Relaxed structures: amorphous SiO2/HfO2 with an oxide layer of 50% Sc and 50% Ti

Each slab has the added oxide between SiO2 below and HfO2 above. Learned potentials melted, quenched and relaxed it. DFT then relaxed only its middle, for up to 12 steps.

A slab (Hf24O110Sc4Si24Ti4), relaxed in r2SCAN:
166
Lattice="10.5 0 0 0 10.5 0 0 0 30" pbc="T T F"
O 4.485 0.013 5.314
O 4.401 7.62 5.377
O 4.502 2.638 5.86
Si 3.951 9.093 5.913
O 2.312 8.982 5.954
O 3.802 5.15 6.056
Si 5.057 1.201 6.311
O 6.688 1.162 6.476
O 2.048 3.235 6.688
Si 3.596 3.694 6.705
Si 4.222 6.594 6.657
O 0.42 6.954 7.091
Si 1.615 8.083 7.163
O 10.227 4.294 7.314
O 8.996 0.065 7.363
O 5.656 6.439 7.4
O 4.698 9.013 7.377
O 8.428 6.353 7.589
O 2.917 7.122 7.572
Si 7.608 0.792 7.792
O 4.47 0.941 7.828
Si 0.862 3.185 7.788
Si 9.959 5.845 7.83
O 0.477 1.61 7.971
O 0.916 9.347 7.964
Si 10.395 0.1 8.225
O 4.059 3.789 8.252
Si 6.963 6.134 8.292
Si 5.059 10.08 8.524
O 6.933 4.547 8.582
O 8.03 2.126 8.663
O 6.671 10.283 8.691
O 1.39 3.783 9.215
O 10.19 5.771 9.441
Si 7.23 3.264 9.463
O 6.921 6.801 9.73
Si 4.406 3.507 9.849
O 10.219 0.054 9.859
O 5.794 2.665 9.896
O 4.242 9.923 9.902
O 8.624 8.688 10.235
Si 0.715 4.803 10.254
O 3.322 2.549 10.618
O 8.152 3.766 10.646
O 0.765 8.264 10.583
Si 7.372 7.873 10.805
Si 10.012 9.287 10.849
O 4.655 4.774 10.945
O 1.829 5.781 10.891
O 3.357 7.795 11.073
O 5.981 8.618 11.114
Si 4.424 8.982 11.211
Si 1.842 7.339 11.344
O 0.091 3.94 11.45
Si 9.144 3.295 11.822
O 9.052 1.738 12.093
Si 3.304 2.338 12.224
O 7.864 7.391 12.281
O 9.881 9.422 12.484
Si 4.602 4.839 12.615
O 4.755 1.7 12.67
O 4.191 9.655 12.672
O 1.98 1.682 12.834
O 1.405 7.298 12.903
O 3.355 3.809 12.952
O 8.649 4.152 13.088
O 5.976 4.269 13.265
O 7.003 9.866 13.278
O 3.937 6.056 13.494
Si 7.227 8.221 13.546
Ti 5.335 0.252 13.554
Sc 8.959 0.609 13.694
O 5.822 7.564 13.86
Ti 10.316 7.919 13.899
Si 7.382 3.89 14.033
Sc 1.891 5.468 14.034
Si 1.317 2.176 14.297
O 0.991 3.761 14.379
O 0.032 1.292 14.562
O 7.483 2.34 14.61
O 10.476 6.256 14.641
O 8.421 8.1 14.659
O 0.626 8.864 15.082
O 7.647 4.931 15.218
Ti 4.594 7.129 15.2
O 5.013 0.616 15.309
O 2.569 1.906 15.335
O 8.19 0.035 15.597
O 2.514 6.162 15.858
O 3.444 8.579 15.955
Ti 4.078 2.199 16.244
Sc 9.784 5.159 16.203
O 5.233 5.86 16.206
O 5.929 8.42 16.16
Hf 7.776 1.673 16.67
Hf 1.531 8.105 16.72
Hf 7.854 8.831 16.664
O 5.977 2.912 16.979
Hf 6.828 4.968 17.105
Hf 4.715 9.756 17.058
O 3.566 3.712 17.229
O 8.362 6.352 17.193
O 8.455 3.659 17.283
O 0.701 4.098 17.291
O 9.617 1.342 17.446
O 0.455 6.561 17.497
O 9.728 8.865 17.571
O 4.074 1.197 17.71
Hf 2.281 5.237 17.749
O 6.753 10.488 17.698
O 1.724 9.655 17.995
O 2.83 7.145 18.392
O 7.42 8.129 18.592
Sc 9.967 3.324 18.704
Hf 10.167 0.011 18.83
O 4.72 8.94 18.849
Hf 4.79 3.058 18.904
O 5.85 4.971 18.919
Hf 9.326 7.175 18.915
O 9.663 5.226 19.647
O 3.399 4.768 19.658
Hf 2.427 8.756 19.688
O 6.06 1.742 19.836
O 9.284 1.77 19.805
Hf 6.6 9.673 19.773
O 0.452 8.107 19.982
O 8.679 9.734 20.049
O 0.961 3.209 20.133
Hf 4.816 6.486 20.069
O 3.711 2.278 20.421
O 0.877 0.184 20.473
O 6.12 7.96 20.798
O 3.442 10.014 20.795
O 8.76 7.147 20.942
O 3.2 7.272 21.084
Hf 10.362 1.928 21.437
Hf 2.519 3.646 21.375
Hf 9.977 5.471 21.713
O 5.664 5.713 21.688
Hf 9.851 8.912 21.724
Hf 5.231 1.839 21.775
O 6.037 10.348 21.897
O 1.492 5.218 22.042
Hf 2.395 0.127 22.277
O 9.585 3.552 22.323
O 9.544 0.384 22.419
O 1.643 2.055 22.449
Hf 7.258 7.17 22.358
O 7.065 2.258 22.615
O 4.277 3.679 22.551
O 1.11 9.182 22.58
O 0.023 7.093 22.828
Hf 2.115 7.251 22.832
O 8.2 8.849 22.976
O 4.112 0.869 23.101
O 8.321 5.592 23.064
Hf 7.833 0.508 23.535
O 3.232 8.983 23.532
Hf 5.151 9.434 23.514
Hf 4.919 5.392 23.574
Hf 7.957 3.635 23.749
O 5.717 7.463 23.684
O 3.165 6.123 24.076
O 6.303 4.393 24.548
O 8.556 1.979 24.654
O 6.391 10.316 24.705

A slab (Hf24O110Sc4Si24Ti4), relaxed in r2SCAN:
166
Lattice="10.5 0 0 0 10.5 0 0 0 29" pbc="T T F"
O 0.985 2.749 5.279
O 1.237 5.369 5.405
O 4.037 5.784 5.476
O 2.299 7.861 5.63
O 2.121 0.061 5.652
O 10.129 0.573 5.653
O 9.185 4.072 5.861
Si 1.067 1.28 5.988
O 7.373 2.01 6.04
Si 0.334 4.105 5.976
O 6.572 4.59 5.964
Si 2.515 6.272 5.953
O 6.233 7.219 6.024
O 8.583 8.67 5.958
Si 5.492 5.781 6.29
Si 7.741 3.559 6.492
Si 1.964 9.177 6.527
O 6.373 9.893 6.497
Si 9.562 9.841 6.566
Si 7.108 8.425 6.657
Si 7.122 0.737 7.056
O 0.416 9.106 7.077
O 8.574 0.166 7.583
O 1.441 1.63 7.557
O 0.587 4.054 7.576
O 2.531 6.176 7.571
O 5.068 5.57 7.851
O 2.905 9.26 7.853
O 7.752 3.458 8.148
O 3.155 3.699 8.121
O 7.347 8.009 8.216
O 6.284 1.317 8.312
Si 1.657 3.068 8.293
Si 3.575 5.255 8.405
Si 6.819 2.619 9.175
Si 3.141 9.398 9.473
O 5.608 3.525 9.631
Sc 6.415 8.885 9.655
O 1.276 2.846 9.811
O 4.459 8.525 9.795
O 3.471 5.519 10.055
O 3.409 0.386 10.153
O 1.735 8.939 10.208
O 7.681 1.948 10.404
O 7.96 9.714 10.514
O 9.532 4.024 10.835
Si 0.541 3.493 11.046
O 5.808 0.267 11.114
Si 7.438 0.549 11.2
Sc 5.161 4.09 11.411
Si 4.297 0.848 11.455
Si 2.708 5.741 11.515
O 1.451 4.734 11.585
Si 1.298 8.543 11.704
O 4.286 2.413 11.776
O 7.019 4.378 11.906
O 10.228 8.215 11.926
O 2.216 7.199 12.001
O 0.423 2.276 12.125
Si 8.573 4.539 12.057
O 9.053 6.042 12.288
O 3.877 5.419 12.611
O 7.965 0.664 12.733
O 3.926 0.143 12.878
O 1.552 9.613 12.877
Si 9.569 7.315 13.089
O 9.119 3.702 13.412
Si 10.449 2.719 13.585
O 8.273 7.882 13.892
Ti 2.678 10.23 14.144
O 1.251 3.375 14.23
O 0.205 7.024 14.236
Sc 3.784 6.569 14.424
Ti 8.022 0.686 14.532
O 7.298 5.401 14.52
O 5.743 7.546 14.48
O 9.775 1.709 14.626
Si 7.26 6.973 14.821
O 3.297 8.526 14.814
O 7 2.196 14.952
O 1.64 0.817 15.144
O 3.758 3.519 15.307
O 1.959 5.477 15.345
O 6.799 9.994 15.267
Si 2.18 3.813 15.458
Hf 8.134 3.897 15.549
O 4.288 0.459 15.579
Si 0.418 6.115 15.563
O 9.806 4.993 15.694
Hf 5.08 9.114 15.695
O 9.012 0.053 16.044
Hf 5.184 2.208 16.076
O 4.328 6.258 16.267
O 7.678 7.134 16.394
Hf 0.237 1.094 16.531
O 6.393 4.035 16.688
O 1.591 3.202 16.852
O 9.229 2.732 17.017
O 0.469 6.896 16.977
O 0.664 9.682 16.997
Sc 7.588 10.108 17.329
O 6.227 1.153 17.509
O 5.781 8.834 17.514
Hf 4.874 5.035 17.604
O 4.346 2.943 17.864
Ti 0.469 8.367 18.069
O 1.857 1.072 18.28
Hf 7.988 6.64 18.32
O 9.011 8.558 18.302
O 9.132 0.784 18.636
O 8.654 4.867 18.649
O 6.001 6.337 18.59
O 2.905 5.075 18.747
O 2.301 8.381 18.672
Hf 2.323 3.012 18.79
Hf 9.048 2.92 18.981
Hf 5.591 1.31 19.404
Hf 5.587 8.391 19.452
O 6.905 10.129 19.512
Ti 2.272 6.65 19.605
O 4.334 10.059 19.554
Hf 2.322 10.297 19.681
O 0.452 2.869 19.771
O 0.543 7.007 19.886
O 0.422 9.637 19.901
O 7.274 2.374 19.96
Hf 8.941 9.823 19.953
O 3.7 2.076 20.059
O 3.949 7.363 20.11
O 7.478 7.753 20.055
O 2.139 0.839 21.647
O 5.648 0.843 21.645
O 9.149 0.842 21.641
O 2.137 6.091 21.649
O 5.646 6.096 21.645
O 9.143 6.096 21.652
O 2.141 3.363 21.847
O 5.644 3.367 21.837
O 9.142 3.37 21.839
O 2.151 8.616 21.844
O 5.651 8.619 21.836
O 9.154 8.617 21.844
Hf 0.39 2.249 22.13
Hf 3.894 2.252 22.133
Hf 7.396 2.252 22.126
Hf 0.4 7.5 22.137
Hf 3.9 7.503 22.131
Hf 7.4 7.503 22.132
Hf 2.142 4.835 23.233
Hf 5.645 4.837 23.227
Hf 9.143 4.835 23.232
Hf 2.152 10.085 23.233
Hf 5.653 10.085 23.227
Hf 9.153 10.088 23.228
O 0.395 0.874 23.602
O 3.897 0.876 23.601
O 7.404 0.876 23.596
O 0.394 6.124 23.609
O 3.893 6.127 23.599
O 7.391 6.128 23.604
O 0.388 3.683 23.659
O 3.896 3.687 23.657
O 7.392 3.686 23.655
O 0.405 8.932 23.665
O 3.907 8.935 23.659
O 7.4 8.935 23.657

A slab (Hf24O110Sc4Si24Ti4), relaxed in r2SCAN:
166
Lattice="10.5 0 0 0 10.5 0 0 0 29" pbc="T T F"
O 3.092 10.142 5.341
O 5.09 1.649 5.358
O 2.459 2.173 5.374
O 7.808 2.2 5.623
O 2.63 7.328 5.648
Si 3.602 1.123 5.843
O 10.441 2.784 5.938
O 6.095 4.151 5.885
O 2.141 4.635 6.031
O 9.418 0.23 6.101
Si 6.279 2.517 6.075
O 0.182 6.115 6.093
Si 3.26 8.761 6.191
Si 1.507 3.139 6.27
Si 9.194 1.832 6.4
Si 1.749 6.162 6.424
O 4.846 8.746 6.415
O 8.343 5.433 6.53
O 9.32 8.074 6.658
O 6.265 6.781 6.83
Si 6.777 5.261 6.875
Si 9.443 6.507 7.029
O 7.219 9.412 6.953
Si 8.832 9.543 7.054
Si 6.088 8.315 7.321
O 3.617 1.126 7.474
O 6.202 2.205 7.674
O 2.619 8.9 7.669
O 1.699 2.822 7.865
O 8.988 1.961 8.024
O 1.749 6.509 8.031
O 6.53 4.688 8.375
Si 3.077 2.262 8.501
O 4.138 3.494 8.602
O 9.324 9.931 8.553
O 9.465 6.393 8.661
Si 2.61 7.685 8.743
Si 5.746 3.326 8.752
O 5.972 8.357 8.953
O 3.969 6.852 9.057
Si 9.278 0.907 9.237
O 0.038 1.662 9.902
Si 4.929 7.795 10.021
O 2.743 2.018 10.057
Si 9.287 5.745 10.127
O 6.303 2.892 10.209
O 8.623 4.254 10.159
O 1.882 7.917 10.181
O 1.656 10.337 10.38
O 8.318 0.607 10.53
Si 1.4 1.383 10.694
O 4.073 9.03 10.659
O 8.237 6.744 10.879
O 0.139 5.639 11.006
Si 7.469 3.592 11.099
Si 2.481 9.151 11.06
O 5.633 7.042 11.246
Si 6.979 6.364 11.799
O 6.751 4.783 11.935
O 1.147 1.816 12.23
O 8.115 2.607 12.198
Ti 8.638 0.847 12.3
Si 0.714 5.558 12.517
O 2.034 4.627 12.648
O 2.295 9.417 12.623
O 10.094 10.405 12.858
O 0.953 7.056 13.079
O 7.336 6.891 13.298
O 7.356 10.497 13.403
O 10.234 4.758 13.605
Sc 1.368 3.162 13.673
Ti 1.258 10.46 13.778
O 2.501 1.375 14.224
Ti 7.817 9.012 14.468
O 5.107 1.407 14.574
O 8.787 1.972 14.608
Ti 0.645 7.687 14.744
O 9.383 8.214 14.695
O 5.38 5.632 14.791
Si 6.659 6.575 14.774
O 6.361 8.142 15.107
O 1.703 9.076 15.07
Hf 6.958 1.361 15.192
Si 3.685 1.425 15.326
O 0.291 0.525 15.36
Sc 9.783 4.978 15.602
O 0.36 3.162 15.658
Si 9.943 1.795 15.753
O 7.823 6.059 15.804
O 0.769 6.267 15.864
O 3.478 2.926 15.979
O 7.706 10.15 15.966
O 6.785 3.135 16.055
Sc 5.052 4.275 16.11
O 3.606 0.347 16.514
O 9.186 1.728 17.227
O 3.65 5.009 17.504
O 8.87 4.666 17.597
O 6.474 1.168 17.729
O 3.496 8.114 17.662
O 8.762 8.147 17.706
O 0.995 8.244 17.713
Hf 2.321 9.867 17.738
O 1.372 1.255 17.804
Sc 2.265 3.127 17.754
O 1.085 4.743 17.849
O 6.237 4.757 17.815
O 6.274 8.134 17.825
Hf 7.58 3.048 18.022
Hf 2.236 6.506 18.007
Hf 7.622 6.462 18.008
Hf 7.514 9.762 17.981
O 3.894 2.843 18.973
Hf 10.385 1.291 19.192
Hf 4.833 8.198 19.22
Hf 10.175 8.267 19.214
O 3.792 10.129 19.171
O 9.071 10.155 19.194
Hf 5.063 1.211 19.267
Hf 10.193 4.669 19.275
Hf 4.831 4.78 19.277
O 9.047 2.915 19.466
O 9.028 6.413 19.463
O 3.687 6.463 19.557
O 1.07 9.953 19.648
O 1.092 2.998 19.702
O 6.332 2.969 19.699
O 6.265 6.435 19.69
O 1.038 6.538 19.682
O 6.296 9.938 19.7
O 10.413 1.23 21.344
O 10.408 4.726 21.345
O 10.41 8.227 21.346
O 5.162 1.225 21.356
O 5.158 4.72 21.358
O 5.159 8.216 21.358
O 2.442 1.225 21.54
O 7.69 1.223 21.55
O 2.438 4.729 21.542
O 2.439 8.227 21.542
O 7.685 4.72 21.558
O 7.688 8.222 21.553
Hf 1.324 2.976 21.823
Hf 6.573 2.97 21.845
Hf 1.323 6.477 21.826
Hf 6.573 6.471 21.844
Hf 1.325 9.977 21.826
Hf 6.577 9.972 21.84
Hf 3.908 1.223 22.937
Hf 9.165 1.224 22.935
Hf 3.906 4.724 22.938
Hf 9.165 4.721 22.937
Hf 3.907 8.223 22.938
Hf 9.163 8.223 22.936
O 5.203 2.97 23.317
O 10.461 2.976 23.302
O 5.204 6.469 23.317
O 10.459 6.474 23.303
O 5.203 9.973 23.307
O 10.459 9.979 23.301
O 2.761 2.976 23.353
O 8.018 2.97 23.37
O 2.761 6.477 23.358
O 8.019 6.474 23.366
O 2.76 9.975 23.36
O 8.017 9.975 23.366

A slab (Hf24O110Sc4Si24Ti4), relaxed in r2SCAN:
166
Lattice="10.5 0 0 0 10.5 0 0 0 29" pbc="T T F"
O 4.387 8.602 5.306
O 2.157 7.042 5.446
O 7.006 9.18 5.471
O 1.742 9.541 5.524
O 4.971 0.527 5.716
O 9.665 8.575 5.733
Si 2.89 8.423 5.881
Si 5.517 9.542 6.022
O 10.315 5.756 6.125
O 5.868 2.868 6.16
O 2.182 4.626 6.185
O 7.888 6.806 6.229
O 10.125 0.453 6.253
O 8.047 4.34 6.33
Si 8.16 8.385 6.304
Si 0.329 9.527 6.343
Si 1.388 6 6.423
O 3.144 2.26 6.468
Si 4.702 1.822 6.627
O 0.4 2.81 6.644
Si 8.85 5.644 6.794
Si 1.938 3.24 6.948
Si 7.188 3.207 7.052
Si 9.874 1.693 7.225
O 8.286 2.009 7.208
O 3.113 8.473 7.498
O 5.635 9.435 7.636
O 8.072 8.752 7.899
O 0.643 9.047 7.881
O 1.496 6.551 7.954
O 4.987 1.571 8.22
O 8.966 5.626 8.418
Si 1.843 8.073 8.422
O 1.97 3.516 8.533
O 6.578 3.609 8.522
O 10.328 1.296 8.71
Si 6.776 9.222 8.763
Si 5.439 2.71 9.292
O 7.243 -0.001 9.684
O 4.219 3.617 9.805
Si 2.643 3.895 9.911
O 6.263 8.133 9.866
Si 9.092 5.859 10.041
O 1.734 8.257 10.031
Si 0.434 1.722 10.135
O 2.506 5.411 10.336
O 9.819 7.287 10.312
O 5.837 1.924 10.618
O 1.633 2.84 10.672
O 9.574 2.315 10.775
O 10.114 4.817 10.847
O 7.689 5.661 10.793
Si 6.606 0.592 11.07
O 1.122 0.658 11.139
Si 0.55 7.913 11.161
O 4.188 7.627 11.442
Si 5.654 8.265 11.387
O 5.722 9.88 11.71
Si 9.855 3.54 11.781
Ti 2.96 6.316 11.85
O 10.415 9.115 12.059
O 1.305 6.972 12.245
O 7.522 1.178 12.28
Si 1.565 1.584 12.472
O 6.492 7.521 12.591
O 8.507 3.704 12.678
Sc 7.254 5.539 12.675
O 0.479 2.921 12.835
O 3.051 1.919 12.87
O 3.514 5.05 12.921
O 6.07 3.389 13.101
Si 7.413 2.523 13.212
O 8.823 6.656 13.419
O 0.798 0.647 13.639
Si 10.482 9.71 13.568
Sc 4.071 3.412 13.893
O 8.959 9.882 14.13
Sc 7.561 8.404 14.164
O 0.725 8.692 14.565
O 7.999 2.107 14.656
O 3.752 9.104 14.764
O 7.487 5.141 14.948
Sc 0.163 2.655 14.99
O 0.03 4.681 15.002
Ti 9.127 6.085 15.109
O 6.478 9.942 15.135
O 2.216 3.143 15.278
O 4.936 4.462 15.32
Ti 4.716 10.211 15.747
O 8.373 7.597 15.759
Hf 8.238 0.53 15.909
Hf 2.104 8.674 15.895
Si 6.181 5.162 15.971
O 2.49 6.753 15.988
O 10.075 1.119 16.096
O 4.722 1.669 16.137
Hf 1.595 5.067 16.382
O 5.936 6.716 16.363
O 2.709 0.065 16.509
O 10.345 6.206 16.854
Hf 2.624 1.992 17.005
O 0.76 3.322 17.311
O 6.706 4.271 17.292
O 4.856 9.276 17.388
O 7.498 1.563 17.514
O 3.406 4.126 17.496
O 7.76 9.487 17.573
O 0.727 8.799 17.684
Hf 5.695 2.412 17.91
Hf 6.477 7.831 17.917
O 1.397 1.126 18.548
O 3.876 1.607 18.544
Hf 10.426 7.166 18.517
O 8.208 6.713 18.595
O 1.8 6.174 18.684
O 5.513 6.229 18.98
Hf 0.304 2.786 19.134
Hf 3.512 5.168 19.13
Hf 7.805 0.143 19.169
Hf 7.288 5.01 19.172
Ti 0.623 10.094 19.198
Hf 4.252 10.224 19.169
O 5.971 0.946 19.351
O 9.604 1.037 19.362
O 9.1 3.86 19.54
O 5.727 3.669 19.601
O 5.868 8.931 19.645
O 9.538 8.91 19.62
O 2.337 9.341 19.649
O 2.143 3.641 19.72
O 0.509 4.983 21.281
O 4.009 4.983 21.283
O 7.511 4.98 21.282
O 0.517 10.234 21.277
O 4.016 10.229 21.278
O 7.51 10.232 21.28
O 0.51 2.457 21.475
O 4.012 2.455 21.469
O 7.507 2.455 21.473
O 0.506 7.706 21.476
O 4.01 7.704 21.479
O 7.514 7.702 21.47
Hf 2.261 3.573 21.761
Hf 5.759 3.574 21.764
Hf 9.258 3.572 21.764
Hf 2.259 8.82 21.761
Hf 5.763 8.82 21.762
Hf 9.259 8.822 21.761
Hf 0.511 0.985 22.862
Hf 4.012 0.985 22.86
Hf 7.509 0.987 22.864
Hf 0.505 6.235 22.867
Hf 4.007 6.234 22.869
Hf 7.51 6.236 22.866
O 2.257 4.939 23.237
O 5.757 4.942 23.238
O 9.258 4.942 23.237
O 2.264 10.189 23.233
O 5.763 10.192 23.235
O 9.264 10.195 23.229
O 2.264 2.131 23.285
O 5.758 2.135 23.291
O 9.258 2.135 23.291
O 2.254 7.381 23.291
O 5.763 7.383 23.289
O 9.256 7.387 23.296

A slab (Hf24O110Sc4Si24Ti4), relaxed in r2SCAN:
166
Lattice="10.5 0 0 0 10.5 0 0 0 29" pbc="T T F"
O 1.002 2.716 5.41
O 2.278 7.878 5.432
O 2.104 0.169 5.473
O 9.487 4.816 5.527
O 1.642 5.239 5.539
O 3.65 2.209 5.675
O 10.461 9.365 5.734
Si 2.14 1.703 6.025
Si 0.465 4.179 5.952
Si 1.547 9.244 6.014
O 4.192 6.049 6.117
Si 2.596 6.413 6.137
O 9.032 7.354 6.118
O 7.857 9.764 6.081
O 6.905 5.936 6.175
O 5.622 3.816 6.274
O 6.033 1.217 6.447
Si 8.516 5.862 6.388
Si 9.152 8.893 6.546
Si 4.952 2.414 6.623
Si 5.515 5.344 6.79
Si 6.982 0.121 7.149
O 0.287 3.91 7.542
O 1.738 9.137 7.617
O 2.01 1.713 7.661
O 2.138 6.531 7.692
O 8.753 5.523 7.952
O 6.092 9.52 7.979
O 8.085 0.843 8.132
O 4.447 2.524 8.173
O 9.304 9.105 8.181
O 5.449 5.414 8.426
O 3.814 0.083 8.541
Si 2.284 7.912 8.514
Si 9.769 4.477 8.642
Si 3.244 1.565 8.703
O 3.886 8.082 8.763
Si 4.805 9.402 8.95
Si 8.97 10.31 9.171
O 8.761 3.305 9.266
O 10.459 0.201 9.784
O 0.16 5.032 9.885
O 1.498 8.36 9.889
O 2.562 2.096 10.047
Si 5.574 5.26 10.019
O 6.367 3.88 10.312
O 8.242 9.547 10.438
O 5.412 9.687 10.432
Si 7.694 2.984 10.467
O 7.041 1.465 10.62
O 9.605 7.204 10.604
O 4.05 5.245 10.689
O 6.355 6.445 10.746
Si 0.871 9.657 10.699
Si 0.148 6.072 11.124
Si 5.889 0.502 11.277
Si 2.894 1.349 11.422
O 4.501 1.347 11.419
O 2.136 10.417 11.397
O 1.769 6.394 11.53
Si 8.94 8.441 11.452
O 8.576 3.27 11.795
Si 3.3 5.962 11.925
O 10.378 9.174 11.917
O 2.368 2.274 12.626
O 10.154 5.645 12.595
O 7.961 7.917 12.599
Sc 6.483 6.553 12.66
O 4.242 7.09 12.68
O 6.245 0.059 12.797
O 5.613 4.496 13.109
O 2.955 4.959 13.209
Si 9.017 3.062 13.333
O 0.158 3.213 13.621
O 8.804 1.509 13.752
Ti 4.304 3.638 13.811
Sc 1.087 5.731 13.901
Si 1.43 2.242 13.962
O 4.531 1.76 14.058
O 8.153 4.085 14.24
Ti 5.563 0.375 14.446
O 2.069 7.773 14.388
O 1.244 0.747 14.519
O 5.988 7.141 14.624
Ti 3.955 7.696 14.589
O 4.293 9.445 14.873
O 2.292 3.152 15.002
Sc 1.219 9.426 15.249
O 7.173 9.712 15.196
Hf 8.511 0.759 15.541
O 6.609 1.642 15.552
O 4.841 3.934 15.6
Sc 7.006 3.615 15.715
O 0.538 5.819 15.725
Ti 7.126 7.978 15.723
O 8.615 7.021 15.929
O 9.925 9.79 15.997
O 3.963 6.767 16.213
O 8.998 2.64 16.418
Hf 3.254 3.338 16.742
Hf 10.084 6.579 17.19
O 6.62 4.796 17.461
O 6.317 7.876 17.457
O 1.017 8.321 17.459
O 8.161 0.361 17.585
O 1.504 4.161 17.554
O 3.305 1.737 17.762
Hf 5.04 6.197 17.768
O 0.536 1.125 17.914
Hf 10.215 3.053 17.915
O 9.33 4.977 18.234
Hf 9.913 9.816 18.159
O 3.992 4.45 18.283
O 9.015 7.958 18.373
O 3.265 9.839 19.002
O 3.555 6.733 19.09
Hf 2.153 0.986 19.18
Hf 7.529 4.444 19.212
Hf 2.209 8.234 19.173
Hf 7.392 1.075 19.292
O 8.763 2.705 19.265
Hf 2.275 4.874 19.297
Hf 7.286 8.357 19.263
O 0.988 6.399 19.606
O 6.451 6.376 19.634
O 6.279 2.871 19.679
O 1.218 2.99 19.734
O 0.84 9.828 19.728
O 6.122 9.969 19.686
O 8.669 10.006 19.781
O 7.394 1.162 21.347
O 7.397 4.669 21.35
O 2.147 1.166 21.359
O 2.15 4.663 21.366
O 2.147 8.159 21.359
O 7.395 8.161 21.354
O 4.867 1.154 21.547
O 10.123 1.164 21.549
O 10.122 8.162 21.547
O 4.872 4.657 21.556
O 10.124 4.661 21.553
O 4.871 8.155 21.553
Hf 0.74 2.913 21.848
Hf 5.983 2.906 21.831
Hf 0.741 6.412 21.844
Hf 5.989 6.407 21.841
Hf 0.738 9.911 21.839
Hf 5.985 9.907 21.836
Hf 3.403 1.154 22.944
Hf 8.65 1.161 22.933
Hf 3.406 4.654 22.949
Hf 8.65 4.661 22.936
Hf 3.403 8.153 22.945
Hf 8.653 8.161 22.936
O 2.111 2.906 23.323
O 7.358 2.913 23.299
O 2.111 6.413 23.321
O 7.36 6.412 23.315
O 2.111 9.911 23.31
O 7.359 9.917 23.305
O 4.554 2.901 23.366
O 9.798 2.91 23.368
O 4.554 6.403 23.372
O 9.8 6.413 23.362
O 4.554 9.903 23.369
O 9.8 9.911 23.362
